Relaxed point defects in CsMgAlTe3 (C2/c)

Each is one defect in a periodic cell, named by the atoms that it adds and removes. Nearby atoms may have rearranged, and its site needn't be the most stable one. Unless it was free, the lattice is the bulk crystal's, which may come from another functional.

Be in place of one Al atom (Al15BeCs16Mg16Te48, charge -1), relaxed in r2SCAN+rVV10:
96
Lattice="0 -12.1877 0 -12.1877 0 0.0014 3.0435 0 -24.1451" pbc="T T T"
Te -2.273 -9.913 -22.764
Te -5.351 -6.845 -22.773
Te -8.373 -3.815 -22.767
Te 0.749 -0.754 -22.778
Cs -8.402 -9.885 -22.297
Cs 0.782 -6.871 -22.287
Cs -2.304 -3.785 -22.296
Cs -5.316 -0.781 -22.285
Al -0.758 -11.432 -21.164
Al -3.813 -8.376 -21.221
Al -6.861 -5.329 -21.164
Al 2.281 -2.282 -21.205
Te -5.388 -9.952 -19.877
Te -2.235 -6.799 -19.882
Te 0.7 -3.862 -19.873
Te -8.325 -0.7 -19.875
Te 0.819 -9.873 -19.797
Te -8.436 -6.887 -19.794
Te -5.303 -3.752 -19.795
Te -2.316 -0.823 -19.797
Mg -3.799 -11.368 -18.104
Mg -6.798 -8.367 -18.096
Mg -0.823 -8.388 -18.107
Mg -3.821 -5.39 -18.102
Mg -9.871 -5.214 -18.05
Mg -6.979 -2.32 -18.054
Mg 2.251 -11.541 -18.049
Mg -0.645 -2.25 -18.045
Te -8.424 -9.852 -16.427
Te 0.805 -6.909 -16.434
Te -2.341 -3.767 -16.43
Te -5.283 -0.809 -16.437
Te -2.211 -9.976 -16.333
Te -5.404 -6.78 -16.325
Te -8.415 -3.773 -16.257
Te 0.804 -0.799 -16.256
Al -6.902 -11.477 -15.027
Al -3.805 -8.379 -15.011
Al -0.719 -5.29 -15.028
Be -9.897 -2.285 -14.988
Cs 0.836 -9.958 -13.909
Cs -8.46 -6.796 -13.917
Cs -5.392 -3.73 -13.909
Cs -2.23 -0.837 -13.919
Te -5.343 -9.923 -13.485
Te -2.272 -6.842 -13.473
Te 0.799 -3.768 -13.522
Te -8.413 -0.808 -13.508
Te -0.783 -11.425 -10.699
Te -9.891 -8.369 -10.686
Te -6.859 -5.351 -10.696
Te -3.798 -2.273 -10.686
Cs -6.867 -11.438 -10.365
Cs -0.723 -5.294 -10.363
Cs -9.915 -2.298 -10.371
Cs -3.825 -8.395 -10.329
Al 0.755 -9.901 -9.151
Al -5.335 -3.81 -9.15
Al -8.375 -6.854 -9.101
Al -2.284 -0.756 -9.102
Te -9.837 -11.498 -7.825
Te -0.831 -8.302 -7.816
Te -3.735 -5.4 -7.823
Te -6.927 -2.215 -7.818
Te -3.872 -11.364 -7.737
Te -6.793 -8.444 -7.741
Te -9.959 -5.267 -7.74
Te -0.696 -2.342 -7.746
Mg -8.439 -9.911 -6.051
Mg -2.338 -3.811 -6.052
Mg -2.228 -9.894 -6.043
Mg 0.758 -6.907 -6.045
Mg -5.326 -6.797 -6.05
Mg -8.322 -3.799 -6.041
Mg -5.341 -0.819 -6.044
Mg -11.42 -0.703 -6.046
Te -0.818 -11.484 -4.27
Te -6.808 -11.371 -4.329
Te -3.866 -8.429 -4.328
Te -9.843 -8.324 -4.272
Te -6.912 -5.392 -4.27
Te -0.712 -5.276 -4.328
Te -9.96 -2.335 -4.326
Te -3.75 -2.23 -4.272
Al -2.287 -6.854 -2.964
Al -8.381 -0.761 -2.963
Al -11.425 -9.902 -2.922
Al -5.331 -3.809 -2.924
Cs -3.824 -11.414 -1.813
Cs -6.843 -8.395 -1.798
Cs -9.92 -5.318 -1.812
Cs -0.75 -2.3 -1.798
Te -9.891 -11.431 -1.366
Te -0.771 -8.37 -1.371
Te -3.798 -5.338 -1.368
Te -6.865 -2.277 -1.37

Be in place of one Al atom (Al15BeCs16Mg16Te48, charge +1), loosely relaxed in r2SCAN+rVV10:
96
Lattice="0 -12.1877 0 -12.1877 0 0.0014 3.0435 0 -24.1451" pbc="T T T"
Te -2.172 -9.851 -22.789
Te -5.278 -6.733 -22.79
Te -8.427 -3.918 -22.788
Te 0.636 -0.82 -22.793
Cs -8.428 -9.854 -22.408
Cs -5.288 -0.81 -22.393
Cs 0.768 -6.862 -22.335
Cs -2.295 -3.799 -22.345
Al -3.728 -8.295 -21.305
Al 2.197 -2.368 -21.305
Al -0.767 -11.43 -21.169
Al -6.855 -5.328 -21.168
Te -5.349 -9.912 -20.072
Te -8.377 -0.745 -20.072
Te 0.823 -9.859 -19.78
Te -8.425 -6.918 -19.781
Te -2.216 -6.786 -19.806
Te 0.692 -3.879 -19.8
Te -5.286 -3.744 -19.77
Te -2.352 -0.81 -19.77
Mg -3.747 -11.174 -18.252
Mg -6.614 -8.312 -18.251
Mg -7.113 -2.35 -18.255
Mg 2.216 -11.668 -18.248
Mg -0.817 -8.404 -18.056
Mg -3.829 -5.387 -18.052
Mg -9.878 -5.281 -18.05
Mg -0.707 -2.264 -18.046
Te -7.878 -10.404 -16.713
Te -5.878 -0.22 -16.721
Te 0.843 -6.941 -16.361
Te -2.367 -3.732 -16.354
Te -2.24 -10.014 -16.287
Te -5.428 -6.821 -16.286
Te -8.267 -3.853 -16.285
Te 0.724 -0.659 -16.28
Al -0.762 -5.339 -14.999
Al -3.844 -8.428 -14.944
Al -9.855 -2.249 -14.943
Be -6.836 -11.449 -14.57
Cs 0.775 -9.894 -13.769
Cs -8.388 -6.881 -13.785
Cs -5.312 -3.815 -13.766
Cs -2.292 -0.783 -13.781
Te -5.369 -9.949 -13.4
Te -2.284 -6.868 -13.434
Te 0.772 -3.816 -13.442
Te -8.326 -0.733 -13.393
Te -0.776 -11.436 -10.663
Te -9.896 -8.36 -10.65
Te -6.872 -5.343 -10.662
Te -3.8 -2.269 -10.649
Cs -6.833 -11.412 -10.203
Cs -3.831 -8.409 -10.242
Cs -0.739 -5.319 -10.237
Cs -9.911 -2.301 -10.242
Al 0.756 -9.901 -9.113
Al -8.379 -6.852 -9.057
Al -5.337 -3.81 -9.112
Al -2.284 -0.758 -9.058
Te -9.839 -11.493 -7.801
Te -0.835 -8.309 -7.801
Te -3.742 -5.406 -7.812
Te -6.927 -2.22 -7.794
Te -3.865 -11.366 -7.708
Te -6.796 -8.437 -7.718
Te -9.962 -5.268 -7.715
Te -0.697 -2.347 -7.726
Mg -8.442 -9.906 -6.03
Mg -2.222 -9.894 -6.018
Mg 0.754 -6.915 -6.026
Mg -5.328 -6.791 -6.029
Mg -8.32 -3.805 -6.016
Mg -2.348 -3.816 -6.039
Mg -5.339 -0.825 -6.022
Mg -11.424 -0.702 -6.026
Te -0.818 -11.487 -4.259
Te -6.808 -11.37 -4.329
Te -3.869 -8.429 -4.328
Te -9.843 -8.321 -4.264
Te -6.912 -5.396 -4.259
Te -0.716 -5.275 -4.332
Te -9.961 -2.335 -4.324
Te -3.746 -2.232 -4.268
Al -2.296 -6.847 -2.976
Al -8.38 -0.761 -2.971
Al -11.425 -9.901 -2.927
Al -5.324 -3.816 -2.93
Cs -3.83 -11.413 -1.861
Cs -9.925 -5.317 -1.859
Cs -6.842 -8.4 -1.824
Cs -0.747 -2.304 -1.823
Te -9.891 -11.432 -1.37
Te -0.778 -8.362 -1.394
Te -3.796 -5.338 -1.365
Te -6.859 -2.282 -1.39

Be in place of one Al atom (Al15BeCs16Mg16Te48, atomic moments summing to 0.5 μB), relaxed in r2SCAN+rVV10:
96
Lattice="0 -12.1877 0 -12.1877 0 0.0014 3.0435 0 -24.1451" pbc="T T T"
Te -2.222 -9.88 -22.77
Te -5.308 -6.787 -22.778
Te -8.412 -3.883 -22.771
Te 0.687 -0.791 -22.781
Cs -8.406 -9.881 -22.343
Cs 0.781 -6.874 -22.308
Cs -2.302 -3.795 -22.32
Cs -5.306 -0.792 -22.329
Al -3.771 -8.336 -21.25
Al 2.241 -2.324 -21.252
Al -0.764 -11.432 -21.159
Al -6.858 -5.336 -21.157
Te -8.352 -0.735 -19.95
Te -5.359 -9.928 -19.948
Te 0.824 -9.874 -19.779
Te -8.416 -6.924 -19.774
Te -2.215 -6.786 -19.84
Te 0.692 -3.878 -19.841
Te -5.299 -3.751 -19.773
Te -2.347 -0.802 -19.771
Mg 2.277 -11.567 -18.123
Mg -3.802 -11.288 -18.124
Mg -6.717 -8.373 -18.12
Mg -0.815 -8.394 -18.083
Mg -3.818 -5.389 -18.078
Mg -9.892 -5.281 -18.077
Mg -6.996 -2.295 -18.124
Mg -0.706 -2.278 -18.073
Te -8.106 -10.18 -16.5
Te -5.609 -0.488 -16.504
Te 0.831 -6.932 -16.384
Te -2.359 -3.741 -16.379
Te -2.219 -9.968 -16.301
Te -5.396 -6.789 -16.296
Te -8.315 -3.876 -16.297
Te 0.696 -0.696 -16.295
Al -0.763 -5.337 -15.016
Al -3.844 -8.417 -14.946
Al -9.863 -2.247 -14.943
Be -6.856 -11.43 -14.731
Cs 0.888 -9.953 -13.857
Cs -8.332 -6.989 -13.87
Cs -5.381 -3.683 -13.859
Cs -2.419 -0.714 -13.871
Te -5.372 -9.952 -13.423
Te -2.279 -6.858 -13.439
Te 0.758 -3.814 -13.447
Te -8.332 -0.72 -13.414
Te -0.774 -11.432 -10.696
Te -9.902 -8.357 -10.671
Te -6.869 -5.339 -10.696
Te -3.796 -2.275 -10.674
Cs -6.836 -11.413 -10.258
Cs -3.828 -8.403 -10.289
Cs -0.743 -5.318 -10.274
Cs -9.907 -2.295 -10.29
Al 0.754 -9.903 -9.14
Al -8.377 -6.847 -9.091
Al -5.338 -3.811 -9.142
Al -2.28 -0.756 -9.093
Te -9.84 -11.496 -7.818
Te -0.834 -8.309 -7.811
Te -3.744 -5.405 -7.822
Te -6.925 -2.22 -7.808
Te -3.861 -11.367 -7.728
Te -6.796 -8.431 -7.735
Te -9.958 -5.267 -7.729
Te -0.697 -2.34 -7.74
Mg -8.442 -9.906 -6.05
Mg -2.346 -3.813 -6.055
Mg -2.226 -9.893 -6.033
Mg 0.755 -6.911 -6.042
Mg -5.326 -6.794 -6.042
Mg -8.318 -3.803 -6.03
Mg -5.337 -0.822 -6.04
Mg -11.422 -0.701 -6.041
Te -0.818 -11.485 -4.273
Te -6.813 -11.374 -4.343
Te -3.865 -8.425 -4.334
Te -9.846 -8.325 -4.279
Te -6.91 -5.394 -4.269
Te -0.72 -5.279 -4.342
Te -9.958 -2.332 -4.334
Te -3.75 -2.235 -4.279
Al -2.289 -6.852 -2.968
Al -8.38 -0.761 -2.969
Al -11.425 -9.904 -2.929
Al -5.327 -3.813 -2.927
Cs -3.825 -11.418 -1.847
Cs -6.846 -8.396 -1.816
Cs -9.919 -5.321 -1.844
Cs -0.749 -2.298 -1.816
Te -9.891 -11.432 -1.373
Te -0.77 -8.37 -1.385
Te -3.796 -5.338 -1.367
Te -6.862 -2.278 -1.383
